Relaxed surfaces of Pd4Se (P-421c)

Miller indices refer to the conventional cell with roughly a = 5.3 Å, c = 5.7 Å. A slab's termination, or an adsorbate's site, needn't be the most stable one. Unless it was free, the lattice is the bulk crystal's, which may come from another functional.

A (112) slab (32 Pd and 8 Se atoms), relaxed in r2SCAN with the first 20 atoms held:
40
Lattice="7.4557 0 0 0 9.3796 0 0 0 22.0842" pbc="T T F"
Se 3.728 1.727 9.402
Se 3.728 6.416 9.402
Pd 0.516 0.01 9.596
Pd 6.939 4.7 9.596
Pd 1.482 2.675 9.794
Pd 5.973 7.365 9.794
Pd 4.244 4.093 10.059
Pd 3.212 8.783 10.059
Pd 5.973 1.854 10.42
Pd 1.482 6.544 10.42
Se 0 3.453 11.664
Se 0 8.143 11.664
Pd 3.212 1.737 11.858
Pd 4.244 6.426 11.858
Pd 2.246 4.402 12.056
Pd 5.21 9.092 12.056
Pd 0.516 1.13 12.321
Pd 6.939 5.82 12.321
Pd 5.21 3.581 12.682
Pd 2.246 8.271 12.682
Se 7.414 4.644 7.11
Se 0.041 9.333 7.11
Pd 4.362 2.963 7.467
Pd 3.094 7.653 7.467
Pd 2.261 0.935 7.608
Pd 5.195 5.624 7.608
Pd 7.044 2.324 7.813
Pd 0.411 7.014 7.813
Pd 5.23 0.118 8.153
Pd 2.225 4.807 8.153
Se 3.556 0.615 14.117
Pd 0.299 3.451 14.108
Se 3.899 5.304 14.117
Pd 7.156 8.14 14.108
Pd 5.916 1.34 14.182
Pd 1.54 6.03 14.182
Pd 3.01 3.015 14.385
Pd 4.446 7.704 14.385
Pd 1.246 0.913 14.844
Pd 6.21 5.602 14.844

A (112) slab (32 Pd and 8 Se atoms), relaxed in r2SCAN with the first 20 atoms held:
40
Lattice="7.4557 0 0 0 9.3796 0 0 0 22.0842" pbc="T T F"
Se 7.414 4.644 5.86
Se 0.041 9.333 5.86
Pd 4.362 2.963 6.217
Pd 3.094 7.653 6.217
Pd 2.261 0.935 6.358
Pd 5.195 5.624 6.358
Pd 7.044 2.324 6.563
Pd 0.411 7.014 6.563
Pd 5.23 0.118 6.903
Pd 2.225 4.807 6.903
Se 3.728 1.727 8.152
Se 3.728 6.416 8.152
Pd 0.516 0.01 8.346
Pd 6.939 4.7 8.346
Pd 1.482 2.675 8.544
Pd 5.973 7.365 8.544
Pd 4.244 4.093 8.809
Pd 3.212 8.783 8.809
Pd 5.973 1.854 9.17
Pd 1.482 6.544 9.17
Se 7.3 3.555 10.458
Se 0.155 8.245 10.458
Pd 3.433 1.727 10.729
Pd 2.159 4.323 10.664
Pd 4.023 6.417 10.729
Pd 5.297 9.012 10.664
Pd 0.615 1.29 10.933
Pd 6.841 5.98 10.933
Pd 5.089 3.864 11.547
Pd 2.367 8.553 11.547
Pd 5.891 1.388 12.702
Pd 1.565 6.078 12.702
Pd 0.161 3.611 12.869
Pd 7.295 8.3 12.869
Se 3.525 0.879 13.099
Pd 2.874 3.294 13.11
Se 3.931 5.569 13.099
Pd 4.582 7.984 13.11
Pd 1.161 1.168 13.547
Pd 6.295 5.858 13.547

A (112) slab (32 Pd and 8 Se atoms), relaxed in r2SCAN with the first 20 atoms held:
40
Lattice="7.4557 0 0 0 9.3796 0 0 0 22.0842" pbc="T T F"
Pd 1.246 0.913 5.99
Pd 6.21 5.602 5.99
Pd 3.01 3.015 6.449
Pd 4.446 7.704 6.449
Se 3.556 0.615 6.717
Pd 5.916 1.34 6.652
Pd 0.299 3.451 6.727
Se 3.899 5.304 6.717
Pd 1.54 6.03 6.652
Pd 7.156 8.14 6.727
Pd 5.21 3.581 8.152
Pd 2.246 8.271 8.152
Pd 0.516 1.13 8.513
Pd 6.939 5.82 8.513
Pd 2.246 4.402 8.778
Pd 5.21 9.092 8.778
Pd 3.212 1.737 8.976
Pd 4.244 6.426 8.976
Se 0 3.453 9.17
Se 0 8.143 9.17
Pd 6.002 1.815 10.419
Pd 1.453 6.505 10.419
Pd 4.233 4.07 10.701
Pd 3.223 8.76 10.701
Pd 1.52 2.635 11.02
Pd 5.936 7.325 11.02
Pd 6.973 4.625 11.295
Pd 0.483 9.315 11.295
Se 3.769 1.649 11.431
Se 3.686 6.339 11.431
Pd 5.241 0.059 12.692
Pd 2.215 4.748 12.692
Pd 7.09 2.272 13.023
Pd 0.366 6.962 13.023
Pd 2.272 0.913 13.217
Pd 5.184 5.603 13.217
Pd 4.401 2.947 13.31
Pd 3.055 7.637 13.31
Se 7.398 4.6 13.769
Se 0.058 9.29 13.769

A (112) slab with O added as an adsorbate (1 O, 32 Pd and 8 Se atoms), relaxed in r2SCAN with the first 20 atoms held:
41
Lattice="7.4557 0 0 0 9.3796 0 0 0 22.0842" pbc="T T F"
Se 7.414 4.644 5.86
Se 0.041 9.333 5.86
Pd 4.362 2.963 6.217
Pd 3.094 7.653 6.217
Pd 2.261 0.935 6.358
Pd 5.195 5.624 6.358
Pd 7.044 2.324 6.563
Pd 0.411 7.014 6.563
Pd 5.23 0.118 6.903
Pd 2.225 4.807 6.903
Se 3.728 1.727 8.152
Se 3.728 6.416 8.152
Pd 0.516 0.01 8.346
Pd 6.939 4.7 8.346
Pd 1.482 2.675 8.544
Pd 5.973 7.365 8.544
Pd 4.244 4.093 8.809
Pd 3.212 8.783 8.809
Pd 5.973 1.854 9.17
Pd 1.482 6.544 9.17
Se 7.398 3.521 10.433
Se 0.08 8.198 10.402
Pd 3.327 1.686 10.692
Pd 2.201 4.396 10.705
Pd 4.128 6.4 10.679
Pd 5.265 9.04 10.707
Pd 0.546 1.226 10.978
Pd 6.898 5.91 10.994
Pd 5.136 3.732 11.447
Pd 2.295 8.443 11.485
Pd 5.833 1.389 12.777
Pd 0.165 3.583 12.857
Pd 1.675 6.022 12.908
Pd 7.193 8.346 12.907
Se 3.467 0.768 13.038
Se 4.029 5.388 12.964
Pd 2.898 3.195 13.077
Pd 4.459 7.88 13.097
Pd 1.143 1.142 13.588
Pd 6.259 5.842 13.673
O 0.398 6.943 14.156

A (112) slab with O added as an adsorbate (1 O, 32 Pd and 8 Se atoms), relaxed in r2SCAN with the first 20 atoms held:
41
Lattice="7.4557 0 0 0 9.3796 0 0 0 22.0842" pbc="T T F"
Pd 1.246 0.913 5.99
Pd 6.21 5.602 5.99
Pd 3.01 3.015 6.449
Pd 4.446 7.704 6.449
Se 3.556 0.615 6.717
Pd 5.916 1.34 6.652
Pd 0.299 3.451 6.727
Se 3.899 5.304 6.717
Pd 1.54 6.03 6.652
Pd 7.156 8.14 6.727
Pd 5.21 3.581 8.152
Pd 2.246 8.271 8.152
Pd 0.516 1.13 8.513
Pd 6.939 5.82 8.513
Pd 2.246 4.402 8.778
Pd 5.21 9.092 8.778
Pd 3.212 1.737 8.976
Pd 4.244 6.426 8.976
Se 0 3.453 9.17
Se 0 8.143 9.17
Pd 1.414 6.486 10.427
Pd 6.052 1.78 10.471
Pd 4.192 4.058 10.63
Pd 3.27 8.746 10.778
Pd 1.528 2.611 10.994
Pd 5.919 7.29 10.978
Pd 0.509 9.278 11.309
Pd 6.88 4.597 11.354
Se 3.63 6.283 11.405
Se 3.867 1.683 11.46
Pd 2.154 4.714 12.675
Pd 5.28 9.379 12.811
Pd 7.202 2.215 13.045
Pd 0.348 6.913 12.999
Pd 2.373 0.966 13.193
Pd 4.66 3.259 13.173
Pd 5.19 5.96 13.396
Pd 2.862 7.609 13.425
Se 7.293 4.563 13.807
Se 0.262 9.252 13.793
O 4.74 7.844 14.059

A (112) slab with OH added as an adsorbate (1 H, 1 O, 32 Pd and 8 Se atoms), relaxed in r2SCAN with the first 20 atoms held:
42
Lattice="7.4557 0 0 0 9.3796 0 0 0 22.0842" pbc="T T F"
Se 7.414 4.644 5.86
Se 0.041 9.333 5.86
Pd 4.362 2.963 6.217
Pd 3.094 7.653 6.217
Pd 2.261 0.935 6.358
Pd 5.195 5.624 6.358
Pd 7.044 2.324 6.563
Pd 0.411 7.014 6.563
Pd 5.23 0.118 6.903
Pd 2.225 4.807 6.903
Se 3.728 1.727 8.152
Se 3.728 6.416 8.152
Pd 0.516 0.01 8.346
Pd 6.939 4.7 8.346
Pd 1.482 2.675 8.544
Pd 5.973 7.365 8.544
Pd 4.244 4.093 8.809
Pd 3.212 8.783 8.809
Pd 5.973 1.854 9.17
Pd 1.482 6.544 9.17
Se 7.301 3.549 10.453
Se 0.118 8.246 10.488
Pd 5.263 9.04 10.633
Pd 3.411 1.762 10.699
Pd 2.153 4.329 10.664
Pd 4.045 6.411 10.71
Pd 6.854 5.962 10.918
Pd 0.631 1.318 11.018
Pd 5.088 3.882 11.543
Pd 2.389 8.565 11.488
Pd 5.843 1.452 12.673
Pd 1.597 6.116 12.662
Pd 0.171 3.646 12.863
Pd 7.33 8.384 12.88
Se 3.508 0.872 13.039
Pd 2.871 3.262 13.096
Se 3.946 5.55 13.091
Pd 4.577 7.99 13.07
Pd 6.313 5.913 13.526
Pd 1.189 1.226 13.72
O 0.198 9.058 14.827
H 6.828 9.369 15.215

A (112) slab with OH added as an adsorbate (1 H, 1 O, 32 Pd and 8 Se atoms), relaxed in r2SCAN with the first 20 atoms held:
42
Lattice="7.4557 0 0 0 9.3796 0 0 0 22.0842" pbc="T T F"
Pd 1.246 0.913 5.99
Pd 6.21 5.602 5.99
Pd 3.01 3.015 6.449
Pd 4.446 7.704 6.449
Se 3.556 0.615 6.717
Pd 5.916 1.34 6.652
Pd 0.299 3.451 6.727
Se 3.899 5.304 6.717
Pd 1.54 6.03 6.652
Pd 7.156 8.14 6.727
Pd 5.21 3.581 8.152
Pd 2.246 8.271 8.152
Pd 0.516 1.13 8.513
Pd 6.939 5.82 8.513
Pd 2.246 4.402 8.778
Pd 5.21 9.092 8.778
Pd 3.212 1.737 8.976
Pd 4.244 6.426 8.976
Se 0 3.453 9.17
Se 0 8.143 9.17
Pd 5.982 1.82 10.401
Pd 1.462 6.529 10.417
Pd 4.245 4.099 10.699
Pd 3.224 8.767 10.71
Pd 1.495 2.594 11.035
Pd 5.954 7.284 11.055
Pd 6.968 4.644 11.283
Pd 0.472 9.32 11.292
Se 3.725 6.388 11.418
Se 3.778 1.667 11.462
Pd 2.188 4.771 12.58
Pd 5.228 0.03 12.678
Pd 6.999 2.294 13.006
Pd 0.387 6.992 13.04
Pd 2.236 0.883 13.252
Pd 4.187 2.992 13.349
Pd 5.197 5.695 13.323
Pd 3.071 7.642 13.33
Se 0.019 4.62 13.708
Se 0.018 9.318 13.772
O 4.551 4.345 14.89
H 3.708 4.68 15.217

A (112) slab with OH added as an adsorbate (1 H, 1 O, 32 Pd and 8 Se atoms), relaxed in r2SCAN with the first 20 atoms held:
42
Lattice="7.4557 0 0 0 9.3796 0 0 0 22.0842" pbc="T T F"
Se 7.414 4.644 5.86
Se 0.041 9.333 5.86
Pd 4.362 2.963 6.217
Pd 3.094 7.653 6.217
Pd 2.261 0.935 6.358
Pd 5.195 5.624 6.358
Pd 7.044 2.324 6.563
Pd 0.411 7.014 6.563
Pd 5.23 0.118 6.903
Pd 2.225 4.807 6.903
Se 3.728 1.727 8.152
Se 3.728 6.416 8.152
Pd 0.516 0.01 8.346
Pd 6.939 4.7 8.346
Pd 1.482 2.675 8.544
Pd 5.973 7.365 8.544
Pd 4.244 4.093 8.809
Pd 3.212 8.783 8.809
Pd 5.973 1.854 9.17
Pd 1.482 6.544 9.17
Se 0.075 8.228 10.446
Se 7.363 3.538 10.46
Pd 3.31 1.702 10.686
Pd 2.2 4.34 10.657
Pd 4.098 6.396 10.694
Pd 5.263 9.085 10.691
Pd 0.557 1.226 11.029
Pd 6.862 5.943 10.953
Pd 5.092 3.769 11.475
Pd 2.329 8.412 11.479
Pd 1.576 5.979 12.746
Pd 0.132 3.497 12.846
Pd 5.82 1.195 12.901
Pd 7.349 8.197 12.893
Se 3.444 0.718 12.951
Se 3.955 5.458 13.031
Pd 2.895 3.201 13.084
Pd 4.592 7.877 13.08
Pd 6.293 5.776 13.557
Pd 1.261 1.066 13.735
O 7.019 2.075 14.503
H 6.763 1.998 15.427

A (102) slab (32 Pd and 8 Se atoms), relaxed in r2SCAN with the first 20 atoms held:
40
Lattice="5.272 0 0 0 11.9819 0 0 0 23.2632" pbc="T T F"
Pd 3.319 6.061 9.644
Se 2.636 1.735 9.754
Pd 3.859 11.577 9.9
Pd 4.589 3.232 9.953
Pd 4.049 8.748 10.21
Pd 1.413 10.375 10.549
Pd 1.953 3.909 10.806
Pd 1.223 7.546 10.859
Se 0 5.406 11.006
Pd 0.683 1.08 11.115
Pd 3.319 1.422 12.148
Se 2.636 9.078 12.258
Pd 3.859 6.938 12.405
Pd 4.589 10.575 12.458
Pd 4.049 4.109 12.714
Pd 1.413 5.735 13.053
Pd 1.953 11.251 13.31
Pd 1.223 2.907 13.363
Se 0 0.767 13.51
Pd 0.683 8.423 13.619
Se 2.607 6.16 7.128
Pd 3.174 10.513 7.534
Pd 3.775 4.125 7.579
Pd 4.494 7.69 7.654
Pd 3.992 1.396 7.765
Pd 1.302 2.902 8.045
Pd 1.86 8.254 8.293
Se 0.097 9.947 8.327
Pd 1.131 0.187 8.391
Pd 0.713 5.55 8.566
Pd 3.349 8.934 14.697
Pd 3.767 2.315 14.872
Se 2.733 4.537 14.936
Pd 4.496 6.23 14.97
Pd 3.938 11.582 15.218
Pd 1.356 1.106 15.498
Pd 1.858 6.794 15.609
Pd 0.538 3.971 15.73
Pd 1.139 10.359 15.684
Se 5.243 8.324 16.135

A (102) slab (32 Pd and 8 Se atoms), relaxed in r2SCAN with the first 20 atoms held:
40
Lattice="5.272 0 0 0 11.9819 0 0 0 23.2632" pbc="T T F"
Se 2.607 6.16 5.878
Pd 3.775 4.125 6.329
Pd 3.174 10.513 6.284
Pd 4.494 7.69 6.404
Pd 3.992 1.396 6.515
Pd 1.302 2.902 6.795
Pd 1.86 8.254 7.043
Pd 1.131 0.187 7.141
Se 0.097 9.947 7.077
Pd 0.713 5.55 7.316
Pd 3.319 6.061 8.394
Se 2.636 1.735 8.504
Pd 4.589 3.232 8.703
Pd 3.859 11.577 8.65
Pd 4.049 8.748 8.96
Pd 1.413 10.375 9.299
Pd 1.953 3.909 9.556
Pd 1.223 7.546 9.609
Se 0 5.406 9.756
Pd 0.683 1.08 9.865
Pd 3.396 1.546 10.869
Se 2.655 9.143 10.984
Pd 3.804 6.984 11.108
Pd 4.604 10.66 11.202
Pd 3.994 4.248 11.583
Pd 1.412 5.656 11.836
Pd 1.967 11.416 11.949
Pd 1.206 2.83 11.952
Pd 0.669 8.474 12.312
Se 5.207 0.81 12.408
Pd 3.33 9.025 13.414
Pd 3.657 2.376 13.631
Pd 4.486 6.384 13.689
Se 2.787 4.653 13.836
Pd 3.812 11.649 14.023
Pd 0.497 4.038 14.227
Pd 1.294 1.206 14.32
Pd 1.833 6.907 14.324
Pd 1.094 10.454 14.304
Se 5.223 8.447 14.873

A (102) slab with O added as an adsorbate (1 O, 64 Pd and 16 Se atoms), relaxed in r2SCAN with the first 40 atoms held:
81
Lattice="10.544 0 0 0 11.9819 0 0 0 23.2632" pbc="T T F"
Se 2.607 6.16 5.878
Se 7.879 6.16 5.878
Pd 3.775 4.125 6.329
Pd 9.047 4.125 6.329
Pd 3.174 10.513 6.284
Pd 8.446 10.513 6.284
Pd 4.494 7.69 6.404
Pd 9.766 7.69 6.404
Pd 3.992 1.396 6.515
Pd 9.264 1.396 6.515
Pd 1.302 2.902 6.795
Pd 6.574 2.902 6.795
Pd 1.86 8.254 7.043
Pd 7.132 8.254 7.043
Pd 1.131 0.187 7.141
Pd 6.403 0.187 7.141
Se 0.097 9.947 7.077
Se 5.369 9.947 7.077
Pd 0.713 5.55 7.316
Pd 5.985 5.55 7.316
Pd 3.319 6.061 8.394
Pd 8.591 6.061 8.394
Se 2.636 1.735 8.504
Se 7.908 1.735 8.504
Pd 4.589 3.232 8.703
Pd 9.861 3.232 8.703
Pd 3.859 11.577 8.65
Pd 9.131 11.577 8.65
Pd 4.049 8.748 8.96
Pd 9.321 8.748 8.96
Pd 1.413 10.375 9.299
Pd 6.685 10.375 9.299
Pd 1.953 3.909 9.556
Pd 7.225 3.909 9.556
Pd 1.223 7.546 9.609
Pd 6.495 7.546 9.609
Se 0 5.406 9.756
Se 5.272 5.406 9.756
Pd 0.683 1.08 9.865
Pd 5.955 1.08 9.865
Pd 3.388 1.516 10.918
Pd 8.637 1.518 10.891
Se 7.919 9.116 10.977
Se 2.665 9.159 10.992
Pd 3.734 6.972 11.106
Pd 9.111 6.982 11.142
Pd 9.886 10.589 11.175
Pd 4.611 10.663 11.224
Pd 9.247 4.221 11.521
Pd 4.017 4.253 11.545
Pd 1.387 5.617 11.792
Pd 6.694 5.681 11.799
Pd 1.164 2.836 11.935
Pd 7.244 11.383 11.926
Pd 6.521 2.901 11.991
Pd 1.943 11.35 12.005
Se 10.469 0.765 12.309
Pd 5.921 8.419 12.306
Se 5.25 0.841 12.421
Pd 0.702 8.466 12.376
Pd 8.585 8.943 13.42
Pd 3.365 8.997 13.431
Pd 3.45 2.586 13.593
Pd 4.502 6.288 13.621
Pd 9.255 2.432 13.692
Se 7.961 4.52 13.745
Pd 9.807 6.141 13.688
Pd 9.169 11.558 13.951
Pd 3.826 11.82 14.053
Pd 6.839 1.202 14.212
Pd 0.998 4.089 14.231
Pd 1.892 6.734 14.239
Pd 5.688 3.902 14.343
Pd 7.154 6.809 14.312
Pd 6.317 10.461 14.26
Pd 1.204 1.16 14.352
Pd 1.179 10.277 14.532
Se 10.47 8.234 14.819
Se 5.307 8.371 14.795
Se 3.244 4.653 14.911
O 2.257 11.743 15.327

A (102) slab with O added as an adsorbate (1 O, 64 Pd and 16 Se atoms), relaxed in r2SCAN with the first 40 atoms held:
81
Lattice="10.544 0 0 0 11.9819 0 0 0 23.2632" pbc="T T F"
Se 2.607 6.16 5.878
Se 7.879 6.16 5.878
Pd 3.775 4.125 6.329
Pd 9.047 4.125 6.329
Pd 3.174 10.513 6.284
Pd 8.446 10.513 6.284
Pd 4.494 7.69 6.404
Pd 9.766 7.69 6.404
Pd 3.992 1.396 6.515
Pd 9.264 1.396 6.515
Pd 1.302 2.902 6.795
Pd 6.574 2.902 6.795
Pd 1.86 8.254 7.043
Pd 7.132 8.254 7.043
Pd 1.131 0.187 7.141
Pd 6.403 0.187 7.141
Se 0.097 9.947 7.077
Se 5.369 9.947 7.077
Pd 0.713 5.55 7.316
Pd 5.985 5.55 7.316
Pd 3.319 6.061 8.394
Pd 8.591 6.061 8.394
Se 2.636 1.735 8.504
Se 7.908 1.735 8.504
Pd 4.589 3.232 8.703
Pd 9.861 3.232 8.703
Pd 3.859 11.577 8.65
Pd 9.131 11.577 8.65
Pd 4.049 8.748 8.96
Pd 9.321 8.748 8.96
Pd 1.413 10.375 9.299
Pd 6.685 10.375 9.299
Pd 1.953 3.909 9.556
Pd 7.225 3.909 9.556
Pd 1.223 7.546 9.609
Pd 6.495 7.546 9.609
Se 0 5.406 9.756
Se 5.272 5.406 9.756
Pd 0.683 1.08 9.865
Pd 5.955 1.08 9.865
Pd 3.392 1.536 10.898
Pd 8.639 1.507 10.891
Se 2.67 9.146 10.982
Se 7.923 9.127 10.974
Pd 9.11 6.981 11.146
Pd 3.761 7 11.152
Pd 9.895 10.583 11.223
Pd 4.605 10.651 11.232
Pd 9.26 4.206 11.514
Pd 4.019 4.266 11.561
Pd 1.414 5.602 11.785
Pd 6.698 5.677 11.791
Pd 1.172 2.827 11.915
Pd 1.969 11.378 11.933
Pd 7.213 11.37 11.931
Pd 6.538 2.9 12.015
Se 10.477 0.761 12.349
Pd 5.958 8.417 12.324
Se 5.239 0.883 12.419
Pd 0.765 8.387 12.365
Pd 8.662 8.947 13.406
Pd 3.509 2.517 13.596
Pd 3.381 8.931 13.582
Pd 9.214 2.408 13.696
Se 7.966 4.497 13.724
Pd 9.84 6.096 13.666
Pd 4.55 6.265 13.657
Pd 9.066 11.591 13.959
Pd 3.839 11.706 13.988
Pd 1.013 4.028 14.225
Pd 1.284 1.107 14.289
Pd 6.775 1.194 14.259
Pd 1.922 6.684 14.25
Pd 7.245 6.802 14.287
Pd 0.91 10.39 14.322
Pd 6.365 10.439 14.295
Pd 5.713 3.872 14.386
Se 10.488 8.152 14.839
Se 5.428 8.301 14.821
Se 3.261 4.584 14.889
O 2.771 10.331 14.981

A (102) slab (64 Pd and 16 Se atoms), relaxed in r2SCAN with the first 40 atoms held:
80
Lattice="10.544 0 0 0 11.9819 0 0 0 23.2632" pbc="T T F"
Se 2.607 6.16 5.878
Se 7.879 6.16 5.878
Pd 3.775 4.125 6.329
Pd 9.047 4.125 6.329
Pd 3.174 10.513 6.284
Pd 8.446 10.513 6.284
Pd 4.494 7.69 6.404
Pd 9.766 7.69 6.404
Pd 3.992 1.396 6.515
Pd 9.264 1.396 6.515
Pd 1.302 2.902 6.795
Pd 6.574 2.902 6.795
Pd 1.86 8.254 7.043
Pd 7.132 8.254 7.043
Pd 1.131 0.187 7.141
Pd 6.403 0.187 7.141
Se 0.097 9.947 7.077
Se 5.369 9.947 7.077
Pd 0.713 5.55 7.316
Pd 5.985 5.55 7.316
Pd 3.319 6.061 8.394
Pd 8.591 6.061 8.394
Se 2.636 1.735 8.504
Se 7.908 1.735 8.504
Pd 4.589 3.232 8.703
Pd 9.861 3.232 8.703
Pd 3.859 11.577 8.65
Pd 9.131 11.577 8.65
Pd 4.049 8.748 8.96
Pd 9.321 8.748 8.96
Pd 1.413 10.375 9.299
Pd 6.685 10.375 9.299
Pd 1.953 3.909 9.556
Pd 7.225 3.909 9.556
Pd 1.223 7.546 9.609
Pd 6.495 7.546 9.609
Se 0 5.406 9.756
Se 5.272 5.406 9.756
Pd 0.683 1.08 9.865
Pd 5.955 1.08 9.865
Pd 3.4 1.548 10.892
Pd 8.66 1.535 10.89
Se 7.923 9.145 10.988
Se 2.682 9.165 10.984
Pd 3.746 6.973 11.106
Pd 9.085 6.988 11.129
Pd 9.887 10.614 11.199
Pd 4.61 10.708 11.243
Pd 9.254 4.237 11.541
Pd 4.009 4.256 11.566
Pd 1.389 5.614 11.79
Pd 6.697 5.669 11.811
Pd 1.169 2.832 11.917
Pd 1.962 11.408 11.926
Pd 7.23 11.41 11.93
Pd 6.502 2.87 11.952
Pd 0.702 8.398 12.306
Pd 5.923 8.448 12.301
Se 10.487 0.775 12.369
Se 5.182 0.888 12.499
Pd 3.323 8.982 13.429
Pd 8.629 8.996 13.421
Pd 3.47 2.503 13.616
Pd 4.526 6.304 13.624
Pd 9.213 2.459 13.693
Pd 9.819 6.214 13.697
Se 7.988 4.587 13.779
Pd 9.126 11.624 13.998
Pd 3.727 11.682 14.01
Pd 6.818 1.227 14.223
Pd 0.987 4.106 14.199
Pd 1.918 6.725 14.243
Pd 1.228 1.146 14.34
Pd 5.7 3.906 14.279
Pd 7.161 6.873 14.303
Pd 1.096 10.405 14.273
Pd 6.33 10.479 14.264
Se 0.029 8.314 14.778
Se 5.277 8.41 14.792
Se 3.259 4.624 14.86

A (102) slab with OH added as an adsorbate (1 H, 1 O, 64 Pd and 16 Se atoms), relaxed in r2SCAN with the first 40 atoms held:
82
Lattice="10.544 0 0 0 11.9819 0 0 0 23.2632" pbc="T T F"
Se 2.607 6.16 5.878
Se 7.879 6.16 5.878
Pd 3.775 4.125 6.329
Pd 9.047 4.125 6.329
Pd 3.174 10.513 6.284
Pd 8.446 10.513 6.284
Pd 4.494 7.69 6.404
Pd 9.766 7.69 6.404
Pd 3.992 1.396 6.515
Pd 9.264 1.396 6.515
Pd 1.302 2.902 6.795
Pd 6.574 2.902 6.795
Pd 1.86 8.254 7.043
Pd 7.132 8.254 7.043
Pd 1.131 0.187 7.141
Pd 6.403 0.187 7.141
Se 0.097 9.947 7.077
Se 5.369 9.947 7.077
Pd 0.713 5.55 7.316
Pd 5.985 5.55 7.316
Pd 3.319 6.061 8.394
Pd 8.591 6.061 8.394
Se 2.636 1.735 8.504
Se 7.908 1.735 8.504
Pd 4.589 3.232 8.703
Pd 9.861 3.232 8.703
Pd 3.859 11.577 8.65
Pd 9.131 11.577 8.65
Pd 4.049 8.748 8.96
Pd 9.321 8.748 8.96
Pd 1.413 10.375 9.299
Pd 6.685 10.375 9.299
Pd 1.953 3.909 9.556
Pd 7.225 3.909 9.556
Pd 1.223 7.546 9.609
Pd 6.495 7.546 9.609
Se 0 5.406 9.756
Se 5.272 5.406 9.756
Pd 0.683 1.08 9.865
Pd 5.955 1.08 9.865
Pd 3.379 1.466 10.9
Pd 8.651 1.555 10.877
Se 2.639 9.15 11.008
Se 7.951 9.159 10.975
Pd 3.814 6.991 11.131
Pd 9.023 6.968 11.1
Pd 4.624 10.589 11.194
Pd 9.883 10.694 11.211
Pd 3.987 4.22 11.516
Pd 9.295 4.248 11.548
Pd 6.668 5.599 11.793
Pd 1.424 5.693 11.791
Pd 6.434 2.82 11.918
Pd 7.25 11.404 11.925
Pd 1.321 2.882 12.01
Pd 1.938 11.345 12.036
Pd 5.988 8.375 12.305
Pd 0.639 8.502 12.342
Se 5.217 0.725 12.368
Se 10.472 0.923 12.392
Pd 8.574 8.942 13.422
Pd 3.444 9.003 13.422
Pd 8.783 2.504 13.59
Pd 9.796 6.242 13.589
Pd 3.942 2.475 13.675
Se 2.712 4.597 13.737
Pd 4.562 6.196 13.696
Pd 9.116 11.633 13.936
Pd 3.935 11.722 14.082
Pd 1.423 1.215 14.234
Pd 6.272 4.085 14.196
Pd 6.573 1.131 14.301
Pd 0.444 3.916 14.327
Pd 7.211 6.688 14.268
Pd 1.897 6.89 14.275
Pd 6.406 10.394 14.292
Pd 1.177 10.264 14.516
Se 5.365 8.291 14.784
Se 10.459 8.3 14.81
Se 8.535 4.576 14.895
O 2.371 11.741 15.566
H 2.464 11.688 16.521

A (112) slab (40 Pd and 10 Se atoms), relaxed in r2SCAN with the first 16 atoms held:
50
Lattice="7.4557 0 0 0 9.3796 0 0 0 24.3461" pbc="T T F"
Pd 5.973 1.854 10.42
Pd 1.482 6.544 10.42
Se 0 3.453 11.664
Se 0 8.143 11.664
Pd 3.212 1.737 11.858
Pd 4.244 6.426 11.858
Pd 2.246 4.402 12.056
Pd 5.21 9.092 12.056
Pd 0.516 1.13 12.321
Pd 6.939 5.82 12.321
Pd 5.21 3.581 12.682
Pd 2.246 8.271 12.682
Se 3.728 0.49 13.926
Se 3.728 5.18 13.926
Pd 0.516 3.463 14.12
Pd 6.939 8.153 14.12
Se 7.405 4.616 7.062
Se 0.051 9.306 7.062
Pd 4.406 2.978 7.516
Pd 3.05 7.668 7.516
Pd 2.251 0.949 7.599
Pd 5.205 5.639 7.599
Pd 7.087 2.29 7.806
Pd 0.368 6.98 7.806
Pd 5.245 0.069 8.154
Pd 2.21 4.759 8.154
Se 3.756 1.665 9.38
Se 3.7 6.355 9.38
Pd 6.981 4.647 9.539
Pd 0.475 9.336 9.539
Pd 1.514 2.647 9.82
Pd 5.941 7.337 9.82
Pd 4.241 4.087 10.117
Pd 3.214 8.777 10.117
Pd 5.959 1.445 14.224
Pd 1.497 6.135 14.224
Pd 3.205 2.878 14.476
Pd 4.251 7.568 14.476
Pd 1.411 0.769 14.977
Pd 6.045 5.458 14.977
Pd 5.3 3.093 16.308
Pd 2.156 7.783 16.308
Pd 3.943 0.569 16.354
Pd 3.513 5.259 16.354
Se 0.213 2.47 16.459
Se 7.242 7.16 16.459
Pd 6.653 0.194 16.598
Pd 0.802 4.884 16.598
Pd 2.547 2.789 17.055
Pd 4.909 7.479 17.055

A (211) slab (40 Pd and 10 Se atoms), relaxed in r2SCAN with the first 16 atoms held:
50
Lattice="7.7578 0 0 -0.5923 9.3609 0 0 0 24.3048" pbc="T T F"
Pd 3.203 2.083 10.223
Pd 5.857 5.828 10.63
Pd 5.657 1.116 11.535
Pd -0.18 3.599 11.496
Pd 1.605 9.137 11.565
Pd 2.397 5.311 11.867
Pd 4.059 7.562 11.985
Se 0.296 1.258 12.265
Pd 4.851 3.736 12.287
Se 0 5.938 12.265
Pd 6.785 8.248 12.401
Pd 2.274 2.632 12.808
Pd 3.995 0.403 13.675
Pd 5.78 5.941 13.743
Pd 1.482 7.281 13.714
Pd 6.572 2.115 14.045
Pd 7.433 0.613 7.371
Pd 1.697 6.283 7.416
Pd 4.926 7.417 7.423
Pd 2.35 2.272 7.657
Se 0.009 3.018 7.719
Pd 3.946 4.63 7.707
Se -0.357 7.607 7.674
Pd 4.744 0.81 7.961
Pd 6.738 5.272 8.063
Pd 1.631 8.979 8.464
Pd 5.84 2.971 9.328
Pd 1.421 4.309 9.343
Pd 3.335 6.783 9.464
Pd 6.015 8.504 9.698
Pd 0.482 1.467 9.828
Se 3.879 4.416 10.085
Pd 0.606 6.928 10.071
Se 3.6 9.148 10.056
Pd 0.459 4.418 14.235
Pd 3.271 5.008 14.44
Pd 1.256 0.516 14.491
Se 3.893 7.435 14.453
Se 4.184 2.714 14.554
Pd 5.872 8.801 15.037
Pd 2.096 2.773 15.839
Pd 5.76 4.121 15.854
Pd -0.27 6.577 15.925
Pd 2.333 8.3 16.188
Pd 4.624 1.109 16.299
Pd 4.732 6.607 16.519
Pd 7.349 1.776 16.579
Se 0.011 8.889 16.699
Se 0.247 4.181 16.827
Pd 2.212 5.587 16.765
